Relaxed surfaces of Sb3Ge28 (R3m)

Miller indices refer to the conventional cell with roughly a = 16.1 Å, c = 9.9 Å. A slab's termination, or an adsorbate's site, needn't be the most stable one. Unless it was free, the lattice is the bulk crystal's, which may come from another functional.

A (02-21) slab (56 Ge and 6 Sb atoms), relaxed in RPBE with the first 31 atoms held:
62
Lattice="11.6744 0 0 0.0195 11.6744 0 0 0 24.7279" pbc="T T F"
Ge 8.727 0.012 10.129
Ge 5.83 2.881 10.062
Ge 11.667 2.948 10.129
Ge 8.804 5.849 10.062
Ge 0.055 8.723 10.124
Ge 2.971 11.634 10.124
Ge 2.998 5.87 10.161
Ge 5.819 8.686 10.161
Ge 1.49 4.391 11.547
Ge 7.301 10.191 11.547
Ge 4.39 1.448 11.563
Ge 10.228 1.449 11.564
Ge 10.238 7.286 11.563
Ge 1.507 10.185 11.575
Ge 4.586 7.1 11.75
Sb 7.091 4.591 11.751
Ge 2.889 2.886 12.998
Ge 0.021 5.822 13.03
Ge 2.998 8.691 12.977
Ge 8.804 8.79 12.998
Ge 0.035 11.659 13.026
Ge 5.872 11.663 13.03
Ge 8.789 2.891 13.05
Sb 4.579 4.595 14.259
Sb 7.091 7.103 14.259
Ge 7.325 1.442 14.502
Ge 1.444 1.47 14.495
Ge 10.24 4.352 14.502
Ge 1.49 7.307 14.459
Ge 4.384 10.196 14.459
Ge 10.222 10.233 14.495
Ge 8.499 3.181 6.972
Ge 2.593 3.385 6.964
Ge 8.304 9.087 6.964
Ge 5.555 6.129 7.118
Ge 0.767 5.028 7.744
Ge 6.664 10.916 7.744
Ge 3.828 7.86 7.866
Sb 1.305 1.328 8.417
Sb 10.363 10.371 8.417
Ge 7.415 1.521 8.566
Ge 10.161 4.262 8.566
Ge 4.323 4.397 8.616
Ge 1.483 7.264 8.571
Ge 7.289 7.358 8.616
Ge 4.427 10.203 8.571
Ge 2.933 0.059 15.937
Ge 11.63 8.742 15.937
Ge 0.157 3.031 16.008
Ge 5.981 3.04 16.024
Ge 8.644 5.698 16.024
Ge 8.663 11.523 16.008
Ge 2.816 5.764 16.056
Ge 5.925 8.868 16.056
Ge 10.792 0.884 16.761
Ge 3.75 2.283 16.807
Ge 5.08 6.605 16.802
Ge 9.404 7.928 16.807
Sb 0.991 10.702 17.576
Ge 1.915 3.962 17.695
Ge 6.842 4.841 17.689
Ge 7.729 9.766 17.695

A (02-21) slab (56 Ge and 6 Sb atoms), relaxed in RPBE with the first 39 atoms held:
62
Lattice="11.6744 0 0 0.0195 11.6744 0 0 0 24.7279" pbc="T T F"
Ge 1.915 3.962 5.783
Ge 6.842 4.841 5.789
Ge 7.729 9.766 5.783
Sb 0.991 10.702 5.902
Ge 10.792 0.884 6.717
Ge 3.75 2.283 6.671
Ge 5.08 6.605 6.676
Ge 9.404 7.928 6.671
Ge 2.816 5.764 7.421
Ge 5.925 8.868 7.421
Ge 2.933 0.059 7.541
Ge 0.157 3.031 7.47
Ge 5.981 3.04 7.454
Ge 8.644 5.698 7.454
Ge 11.63 8.742 7.541
Ge 8.663 11.523 7.47
Ge 7.325 1.442 8.976
Ge 1.444 1.47 8.983
Ge 10.24 4.352 8.976
Ge 1.49 7.307 9.019
Ge 4.384 10.196 9.019
Ge 10.222 10.233 8.983
Sb 4.579 4.595 9.219
Sb 7.091 7.103 9.219
Ge 8.789 2.891 10.428
Ge 0.021 5.822 10.448
Ge 5.872 11.663 10.448
Ge 2.889 2.886 10.48
Ge 2.998 8.691 10.501
Ge 8.804 8.79 10.48
Ge 0.035 11.659 10.452
Sb 7.091 4.591 11.727
Ge 4.586 7.1 11.728
Ge 4.39 1.448 11.915
Ge 10.228 1.449 11.914
Ge 1.49 4.391 11.931
Ge 10.238 7.286 11.915
Ge 1.507 10.185 11.903
Ge 7.301 10.191 11.931
Ge 8.775 0.004 13.328
Ge 11.675 2.9 13.328
Ge 3.017 5.827 13.27
Ge 5.862 8.667 13.27
Ge 0.037 8.736 13.396
Ge 2.958 11.652 13.396
Ge 5.796 2.902 13.488
Ge 8.783 5.883 13.488
Ge 7.435 1.502 14.895
Ge 10.179 4.242 14.895
Ge 4.3 4.423 14.907
Ge 1.51 7.239 14.864
Ge 7.264 7.382 14.907
Ge 4.452 10.177 14.864
Sb 1.297 1.333 15.095
Sb 10.359 10.38 15.095
Ge 3.826 7.862 15.625
Ge 0.769 5.031 15.739
Ge 6.662 10.914 15.739
Ge 5.538 6.147 16.412
Ge 8.492 3.188 16.483
Ge 2.575 3.395 16.55
Ge 8.294 9.105 16.55

A (02-21) slab with H added as an adsorbate (56 Ge, 1 H and 6 Sb atoms), relaxed in RPBE with the first 39 atoms held:
63
Lattice="11.6744 0 0 0.0195 11.6744 0 0 0 24.7279" pbc="T T F"
Ge 1.915 3.962 5.783
Ge 6.842 4.841 5.789
Ge 7.729 9.766 5.783
Sb 0.991 10.702 5.902
Ge 10.792 0.884 6.717
Ge 3.75 2.283 6.671
Ge 5.08 6.605 6.676
Ge 9.404 7.928 6.671
Ge 2.816 5.764 7.421
Ge 5.925 8.868 7.421
Ge 2.933 0.059 7.541
Ge 0.157 3.031 7.47
Ge 5.981 3.04 7.454
Ge 8.644 5.698 7.454
Ge 11.63 8.742 7.541
Ge 8.663 11.523 7.47
Ge 7.325 1.442 8.976
Ge 1.444 1.47 8.983
Ge 10.24 4.352 8.976
Ge 1.49 7.307 9.019
Ge 4.384 10.196 9.019
Ge 10.222 10.233 8.983
Sb 4.579 4.595 9.219
Sb 7.091 7.103 9.219
Ge 8.789 2.891 10.428
Ge 0.021 5.822 10.448
Ge 5.872 11.663 10.448
Ge 2.889 2.886 10.48
Ge 2.998 8.691 10.501
Ge 8.804 8.79 10.48
Ge 0.035 11.659 10.452
Sb 7.091 4.591 11.727
Ge 4.586 7.1 11.728
Ge 4.39 1.448 11.915
Ge 10.228 1.449 11.914
Ge 1.49 4.391 11.931
Ge 10.238 7.286 11.915
Ge 1.507 10.185 11.903
Ge 7.301 10.191 11.931
Ge 8.778 0.002 13.339
Ge 11.677 2.897 13.339
Ge 3.022 5.818 13.253
Ge 5.871 8.662 13.253
Ge 0.089 8.686 13.412
Ge 3.008 11.6 13.412
Ge 5.81 2.888 13.484
Ge 8.796 5.869 13.484
Ge 1.722 7.338 14.843
Ge 4.353 9.964 14.843
Ge 7.355 1.471 14.94
Ge 10.211 4.322 14.94
Ge 4.289 4.403 14.865
Ge 7.284 7.393 14.865
Sb 1.331 1.338 15.089
Sb 10.354 10.345 15.089
Ge 0.844 5.108 15.626
Ge 6.585 10.839 15.626
Ge 9.595 2.083 16.01
Ge 5.289 6.396 16.087
Ge 2.555 3.428 16.521
Ge 8.262 9.125 16.521
Ge 3.452 8.236 16.555
H 5.782 5.902 17.493

A (02-21) slab with H added as an adsorbate (56 Ge, 1 H and 6 Sb atoms), relaxed in RPBE with the first 38 atoms held:
63
Lattice="11.6744 0 0 0.0195 11.6744 0 0 0 24.7279" pbc="T T F"
Ge 8.499 3.181 5.722
Ge 2.593 3.385 5.714
Ge 8.304 9.087 5.714
Ge 5.555 6.129 5.868
Ge 0.767 5.028 6.494
Ge 6.664 10.916 6.494
Ge 3.828 7.86 6.616
Sb 1.305 1.328 7.167
Sb 10.363 10.371 7.167
Ge 7.415 1.521 7.316
Ge 10.161 4.262 7.316
Ge 1.483 7.264 7.321
Ge 4.427 10.203 7.321
Ge 4.323 4.397 7.366
Ge 7.289 7.358 7.366
Ge 5.83 2.881 8.812
Ge 8.804 5.849 8.812
Ge 8.727 0.012 8.879
Ge 11.667 2.948 8.879
Ge 2.998 5.87 8.911
Ge 0.055 8.723 8.874
Ge 5.819 8.686 8.911
Ge 2.971 11.634 8.874
Ge 4.39 1.448 10.313
Ge 10.228 1.449 10.314
Ge 1.49 4.391 10.297
Ge 10.238 7.286 10.313
Ge 1.507 10.185 10.325
Ge 7.301 10.191 10.297
Sb 7.091 4.591 10.501
Ge 4.586 7.1 10.5
Ge 2.889 2.886 11.748
Ge 2.998 8.691 11.727
Ge 8.804 8.79 11.748
Ge 8.789 2.891 11.8
Ge 0.021 5.822 11.78
Ge 0.035 11.659 11.776
Ge 5.872 11.663 11.78
Sb 4.6 4.607 12.901
Sb 7.079 7.082 12.901
Ge 1.43 1.479 13.17
Ge 10.213 10.247 13.17
Ge 7.323 1.437 13.313
Ge 10.245 4.354 13.313
Ge 1.49 7.304 13.27
Ge 4.387 10.197 13.27
Ge 2.863 0.061 14.67
Ge 5.947 3.073 14.746
Ge 8.611 5.733 14.746
Ge 11.628 8.811 14.67
Ge 0.141 2.925 14.751
Ge 2.851 5.727 14.78
Ge 5.962 8.833 14.78
Ge 8.769 11.538 14.751
Ge 3.689 2.309 15.505
Ge 9.378 7.989 15.505
Ge 5.095 6.59 15.571
Ge 10.709 0.967 15.916
Ge 1.876 3.953 16.393
Ge 6.854 4.828 16.429
Ge 7.738 9.805 16.393
Sb 0.99 10.702 16.373
H 10.326 1.351 17.389

A (02-21) slab with OH added as an adsorbate (56 Ge, 1 H, 1 O and 6 Sb atoms), relaxed in RPBE with the first 39 atoms held:
64
Lattice="11.6744 0 0 0.0195 11.6744 0 0 0 24.7279" pbc="T T F"
Ge 1.915 3.962 5.783
Ge 6.842 4.841 5.789
Ge 7.729 9.766 5.783
Sb 0.991 10.702 5.902
Ge 10.792 0.884 6.717
Ge 3.75 2.283 6.671
Ge 5.08 6.605 6.676
Ge 9.404 7.928 6.671
Ge 2.816 5.764 7.421
Ge 5.925 8.868 7.421
Ge 2.933 0.059 7.541
Ge 0.157 3.031 7.47
Ge 5.981 3.04 7.454
Ge 8.644 5.698 7.454
Ge 11.63 8.742 7.541
Ge 8.663 11.523 7.47
Ge 7.325 1.442 8.976
Ge 1.444 1.47 8.983
Ge 10.24 4.352 8.976
Ge 1.49 7.307 9.019
Ge 4.384 10.196 9.019
Ge 10.222 10.233 8.983
Sb 4.579 4.595 9.219
Sb 7.091 7.103 9.219
Ge 8.789 2.891 10.428
Ge 0.021 5.822 10.448
Ge 5.872 11.663 10.448
Ge 2.889 2.886 10.48
Ge 2.998 8.691 10.501
Ge 8.804 8.79 10.48
Ge 0.035 11.659 10.452
Sb 7.091 4.591 11.727
Ge 4.586 7.1 11.728
Ge 4.39 1.448 11.915
Ge 10.228 1.449 11.914
Ge 1.49 4.391 11.931
Ge 10.238 7.286 11.915
Ge 1.507 10.185 11.903
Ge 7.301 10.191 11.931
Ge 8.758 0.012 13.333
Ge 2.997 5.861 13.262
Ge 5.813 8.69 13.258
Ge 5.839 2.871 13.449
Ge 11.645 2.92 13.352
Ge 0.086 8.699 13.421
Ge 2.986 11.629 13.405
Ge 8.811 5.856 13.482
Ge 4.366 4.405 14.834
Ge 7.37 1.499 14.938
Ge 10.266 4.372 14.943
Ge 1.627 7.267 14.857
Ge 7.416 7.499 14.857
Ge 4.362 10.043 14.851
Sb 1.266 1.301 15.09
Sb 10.374 10.405 15.071
Ge 5.183 6.642 15.624
Ge 6.576 10.912 15.684
Ge 9.542 2.198 16.058
Ge 2.319 3.661 16.118
Ge 0.472 5.49 16.269
Ge 3.383 8.295 16.47
Ge 8.311 9.209 16.579
O 2.956 3.268 17.808
H 2.274 3.478 18.469

A (02-21) slab with OH added as an adsorbate (56 Ge, 1 H, 1 O and 6 Sb atoms), relaxed in RPBE with the first 39 atoms held:
64
Lattice="11.6744 0 0 0.0195 11.6744 0 0 0 24.7279" pbc="T T F"
Ge 1.915 3.962 5.783
Ge 6.842 4.841 5.789
Ge 7.729 9.766 5.783
Sb 0.991 10.702 5.902
Ge 10.792 0.884 6.717
Ge 3.75 2.283 6.671
Ge 5.08 6.605 6.676
Ge 9.404 7.928 6.671
Ge 2.816 5.764 7.421
Ge 5.925 8.868 7.421
Ge 2.933 0.059 7.541
Ge 0.157 3.031 7.47
Ge 5.981 3.04 7.454
Ge 8.644 5.698 7.454
Ge 11.63 8.742 7.541
Ge 8.663 11.523 7.47
Ge 7.325 1.442 8.976
Ge 1.444 1.47 8.983
Ge 10.24 4.352 8.976
Ge 1.49 7.307 9.019
Ge 4.384 10.196 9.019
Ge 10.222 10.233 8.983
Sb 4.579 4.595 9.219
Sb 7.091 7.103 9.219
Ge 8.789 2.891 10.428
Ge 0.021 5.822 10.448
Ge 5.872 11.663 10.448
Ge 2.889 2.886 10.48
Ge 2.998 8.691 10.501
Ge 8.804 8.79 10.48
Ge 0.035 11.659 10.452
Sb 7.091 4.591 11.727
Ge 4.586 7.1 11.728
Ge 4.39 1.448 11.915
Ge 10.228 1.449 11.914
Ge 1.49 4.391 11.931
Ge 10.238 7.286 11.915
Ge 1.507 10.185 11.903
Ge 7.301 10.191 11.931
Ge 8.749 0.017 13.344
Ge 11.664 2.928 13.349
Ge 2.991 5.865 13.256
Ge 5.822 8.695 13.259
Ge 0.064 8.71 13.414
Ge 2.981 11.625 13.414
Ge 5.825 2.857 13.482
Ge 8.833 5.845 13.485
Ge 4.226 4.312 14.843
Ge 7.372 7.449 14.839
Ge 7.382 1.46 14.935
Ge 1.664 7.334 14.852
Ge 4.335 10.007 14.855
Ge 10.19 4.26 14.957
Sb 1.306 1.344 15.077
Sb 10.343 10.369 15.076
Ge 5.141 6.538 15.624
Ge 0.771 5.132 15.654
Ge 6.533 10.886 15.67
Ge 3.403 8.267 16.525
Ge 2.503 3.441 16.567
Ge 8.247 9.169 16.566
Ge 8.985 2.584 16.701
O 7.664 3.732 17.368
H 8.042 4.274 18.081

A (02-21) slab with OH added as an adsorbate (56 Ge, 1 H, 1 O and 6 Sb atoms), relaxed in RPBE with the first 38 atoms held:
64
Lattice="11.6744 0 0 0.0195 11.6744 0 0 0 24.7279" pbc="T T F"
Ge 8.499 3.181 5.722
Ge 2.593 3.385 5.714
Ge 8.304 9.087 5.714
Ge 5.555 6.129 5.868
Ge 0.767 5.028 6.494
Ge 6.664 10.916 6.494
Ge 3.828 7.86 6.616
Sb 1.305 1.328 7.167
Sb 10.363 10.371 7.167
Ge 7.415 1.521 7.316
Ge 10.161 4.262 7.316
Ge 1.483 7.264 7.321
Ge 4.427 10.203 7.321
Ge 4.323 4.397 7.366
Ge 7.289 7.358 7.366
Ge 5.83 2.881 8.812
Ge 8.804 5.849 8.812
Ge 8.727 0.012 8.879
Ge 11.667 2.948 8.879
Ge 2.998 5.87 8.911
Ge 0.055 8.723 8.874
Ge 5.819 8.686 8.911
Ge 2.971 11.634 8.874
Ge 4.39 1.448 10.313
Ge 10.228 1.449 10.314
Ge 1.49 4.391 10.297
Ge 10.238 7.286 10.313
Ge 1.507 10.185 10.325
Ge 7.301 10.191 10.297
Sb 7.091 4.591 10.501
Ge 4.586 7.1 10.5
Ge 2.889 2.886 11.748
Ge 2.998 8.691 11.727
Ge 8.804 8.79 11.748
Ge 8.789 2.891 11.8
Ge 0.021 5.822 11.78
Ge 0.035 11.659 11.776
Ge 5.872 11.663 11.78
Sb 4.601 4.604 12.905
Sb 7.088 7.081 12.911
Ge 1.433 1.473 13.173
Ge 10.22 10.243 13.171
Ge 7.316 1.44 13.311
Ge 10.242 4.358 13.312
Ge 1.49 7.302 13.269
Ge 4.388 10.199 13.27
Ge 2.868 0.058 14.676
Ge 0.158 2.949 14.746
Ge 11.633 8.805 14.672
Ge 8.745 11.522 14.74
Ge 5.946 3.071 14.752
Ge 2.849 5.726 14.779
Ge 8.614 5.727 14.757
Ge 5.955 8.829 14.781
Ge 3.69 2.31 15.515
Ge 9.383 7.982 15.512
Ge 5.091 6.587 15.568
Ge 10.697 0.988 15.896
Ge 1.882 3.963 16.41
Ge 6.849 4.83 16.438
Ge 7.73 9.789 16.395
Sb 1.005 10.683 16.372
O 10.246 1.618 17.575
H 9.713 0.961 18.053

A (02-21) slab (56 Ge and 6 Sb atoms), relaxed in RPBE with the first 39 atoms held:
62
Lattice="11.6744 0 0 0.0195 11.6744 0 0 0 24.7279" pbc="T T F"
Ge 1.915 3.962 5.783
Ge 6.842 4.841 5.789
Ge 7.729 9.766 5.783
Sb 0.991 10.702 5.902
Ge 10.792 0.884 6.717
Ge 3.75 2.283 6.671
Ge 5.08 6.605 6.676
Ge 9.404 7.928 6.671
Ge 2.816 5.764 7.421
Ge 5.925 8.868 7.421
Ge 2.933 0.059 7.541
Ge 0.157 3.031 7.47
Ge 5.981 3.04 7.454
Ge 8.644 5.698 7.454
Ge 11.63 8.742 7.541
Ge 8.663 11.523 7.47
Ge 7.325 1.442 8.976
Ge 1.444 1.47 8.983
Ge 10.24 4.352 8.976
Ge 1.49 7.307 9.019
Ge 4.384 10.196 9.019
Ge 10.222 10.233 8.983
Sb 4.579 4.595 9.219
Sb 7.091 7.103 9.219
Ge 8.789 2.891 10.428
Ge 0.021 5.822 10.448
Ge 5.872 11.663 10.448
Ge 2.889 2.886 10.48
Ge 2.998 8.691 10.501
Ge 8.804 8.79 10.48
Ge 0.035 11.659 10.452
Sb 7.091 4.591 11.727
Ge 4.586 7.1 11.728
Ge 4.39 1.448 11.915
Ge 10.228 1.449 11.914
Ge 1.49 4.391 11.931
Ge 10.238 7.286 11.915
Ge 1.507 10.185 11.903
Ge 7.301 10.191 11.931
Ge 8.754 0.013 13.332
Ge 11.669 2.917 13.332
Ge 2.979 5.879 13.267
Ge 5.81 8.703 13.267
Ge 0.056 8.717 13.417
Ge 2.977 11.634 13.418
Ge 5.816 2.883 13.476
Ge 8.803 5.861 13.475
Ge 7.36 1.475 14.942
Ge 4.222 4.325 14.862
Ge 10.212 4.317 14.941
Ge 1.647 7.346 14.87
Ge 7.362 7.456 14.861
Ge 4.347 10.04 14.867
Sb 1.312 1.375 15.102
Sb 10.316 10.365 15.098
Ge 5.141 6.543 15.619
Ge 0.802 5.143 15.696
Ge 6.549 10.886 15.699
Ge 9.575 2.104 16.075
Ge 3.418 8.273 16.523
Ge 2.529 3.428 16.599
Ge 8.261 9.151 16.593

A (02-21) slab (56 Ge and 6 Sb atoms), relaxed in RPBE with the first 38 atoms held:
62
Lattice="11.6744 0 0 0.0195 11.6744 0 0 0 24.7279" pbc="T T F"
Ge 8.499 3.181 5.722
Ge 2.593 3.385 5.714
Ge 8.304 9.087 5.714
Ge 5.555 6.129 5.868
Ge 0.767 5.028 6.494
Ge 6.664 10.916 6.494
Ge 3.828 7.86 6.616
Sb 1.305 1.328 7.167
Sb 10.363 10.371 7.167
Ge 7.415 1.521 7.316
Ge 10.161 4.262 7.316
Ge 1.483 7.264 7.321
Ge 4.427 10.203 7.321
Ge 4.323 4.397 7.366
Ge 7.289 7.358 7.366
Ge 5.83 2.881 8.812
Ge 8.804 5.849 8.812
Ge 8.727 0.012 8.879
Ge 11.667 2.948 8.879
Ge 2.998 5.87 8.911
Ge 0.055 8.723 8.874
Ge 5.819 8.686 8.911
Ge 2.971 11.634 8.874
Ge 4.39 1.448 10.313
Ge 10.228 1.449 10.314
Ge 1.49 4.391 10.297
Ge 10.238 7.286 10.313
Ge 1.507 10.185 10.325
Ge 7.301 10.191 10.297
Sb 7.091 4.591 10.501
Ge 4.586 7.1 10.5
Ge 2.889 2.886 11.748
Ge 2.998 8.691 11.727
Ge 8.804 8.79 11.748
Ge 8.789 2.891 11.8
Ge 0.021 5.822 11.78
Ge 0.035 11.659 11.776
Ge 5.872 11.663 11.78
Sb 4.604 4.623 12.9
Sb 7.061 7.08 12.899
Ge 1.444 1.443 13.176
Ge 10.248 10.233 13.176
Ge 7.297 1.465 13.295
Ge 10.217 4.379 13.295
Ge 1.503 7.289 13.267
Ge 4.402 10.184 13.268
Ge 2.918 0.066 14.681
Ge 0.173 3.015 14.724
Ge 5.948 3.089 14.748
Ge 8.594 5.733 14.746
Ge 11.625 8.757 14.68
Ge 8.683 11.511 14.725
Ge 2.861 5.724 14.784
Ge 5.963 8.822 14.785
Ge 10.804 0.877 15.479
Ge 3.718 2.306 15.511
Ge 5.104 6.579 15.548
Ge 9.38 7.964 15.506
Sb 0.987 10.706 16.329
Ge 1.916 3.95 16.422
Ge 6.848 4.837 16.44
Ge 7.74 9.769 16.417
